Relaxed surfaces of Th2Ni2I (P-6m2)

Miller indices refer to the conventional cell with roughly a = 4.0 Å, c = 8.6 Å. A slab's termination, or an adsorbate's site, needn't be the most stable one. Unless it was free, the lattice is the bulk crystal's, which may come from another functional.

A (0001) slab (2 I, 4 Ni and 4 Th atoms), relaxed in r2SCAN+rVV10 with the first 4 atoms held:
10
Lattice="4.0975 0 0 -2.0487 3.5485 0 0 0 30.2794" pbc="T T F"
I 0 2.366 13.823
Th 0 0 16.456
Ni 2.049 1.183 18.146
Ni 0 2.366 18.146
Th 0 0 7.892
Ni 2.049 1.183 9.511
Ni 0 2.366 9.504
Th 0 0 11.215
Th 0 0 19.939
I 0 2.366 22.284

A (10-10) slab (8 I, 16 Ni and 16 Th atoms), relaxed in r2SCAN+rVV10 with the first 18 atoms held:
40
Lattice="8.1949 0 0 0 8.6463 0 0 0 29.814" pbc="T T F"
Th 0 1.69 12.541
Th 4.097 1.69 12.541
Th 0 6.956 12.541
Th 4.097 6.956 12.541
Ni 2.049 0 13.724
Ni 6.146 0 13.724
I 2.049 4.323 13.724
I 6.146 4.323 13.724
Ni 0 0 14.907
Ni 4.097 0 14.907
Th 2.049 1.69 16.09
Th 6.146 1.69 16.09
Th 2.049 6.956 16.09
Th 6.146 6.956 16.09
Ni 0 0 17.273
Ni 4.097 0 17.273
I 0 4.323 17.273
I 4.097 4.323 17.273
Ni 0 0 7.954
Th 1.972 1.656 9.214
Th 6.223 1.656 9.214
Th 1.972 6.99 9.214
Th 6.223 6.99 9.214
Ni 4.097 0 9.771
I 4.097 4.323 9.977
I 0 4.323 10.18
Ni 0 0 10.326
Ni 2.176 0 11.345
Ni 6.019 0 11.345
Ni 2.046 0 18.499
Ni 6.149 0 18.499
Th 0 1.729 19.626
Th 4.097 1.719 19.575
Th 0 6.918 19.626
Th 4.097 6.927 19.575
Ni 1.77 0 20.817
Ni 6.425 0 20.817
I 2.056 4.323 20.8
I 6.139 4.323 20.8
Ni 4.097 0 21.493

A (10-13) slab (6 I, 12 Ni and 12 Th atoms), relaxed in r2SCAN+rVV10 with the first 12 atoms held:
30
Lattice="4.0975 0 0 2.0487 13.7144 0 0 0 28.6702" pbc="T T F"
Ni 4.097 3.615 11.911
I 4.097 10.013 12.284
Ni 4.097 1.779 13.403
Th 2.049 12.591 13.583
Th 2.049 3.762 13.969
Ni 2.049 0.86 14.149
I 2.049 7.259 14.522
Ni 4.097 12.739 15.64
Th 4.097 9.837 15.82
Th 4.097 1.008 16.206
Ni 2.049 11.82 16.386
I 4.097 4.504 16.759
I 2.049 2.154 7.836
Th 4.098 4.421 9.178
Ni 4.097 7.528 9.197
Th 2.049 9.106 9.63
Ni 2.049 6.523 9.784
I 2.049 12.765 10.111
Ni 2.049 4.611 11.165
Th 2.049 1.644 11.273
Th 4.097 6.533 11.857
Th 2.049 7.084 17.909
Ni 2.049 9.979 17.89
Th 4.098 11.942 18.406
Ni 4.098 9.03 18.668
I 2.049 1.73 19.117
Ni 4.097 7.104 20.028
Th 4.097 4.493 20.111
Ni 2.049 6.035 20.509
Th 2.049 9.11 20.556

A (0001) slab (4 I, 8 Ni and 8 Th atoms), relaxed in r2SCAN+rVV10:
20
Lattice="4.0975 0 0 0 7.097 0 0 0 32.9127" pbc="T T F"
I 2.049 5.912 7.973
Th 0 7.073 10.432
Th 2.049 3.6 10.468
Ni 0 2.357 12.117
Ni 0 4.725 12.093
Ni 2.049 1.182 12.156
Ni 2.049 5.916 12.159
Th 0 0.007 13.828
Th 2.049 3.535 13.829
I 0 2.362 16.454
I 2.049 5.911 16.459
Th 2.049 3.556 19.085
Th 0 7.083 19.084
Ni 2.049 1.176 20.82
Ni 0 2.367 20.754
Ni 0 4.73 20.757
Ni 2.049 5.906 20.796
Th 0 0.051 22.444
Th 2.049 3.524 22.481
I 0 2.364 24.94
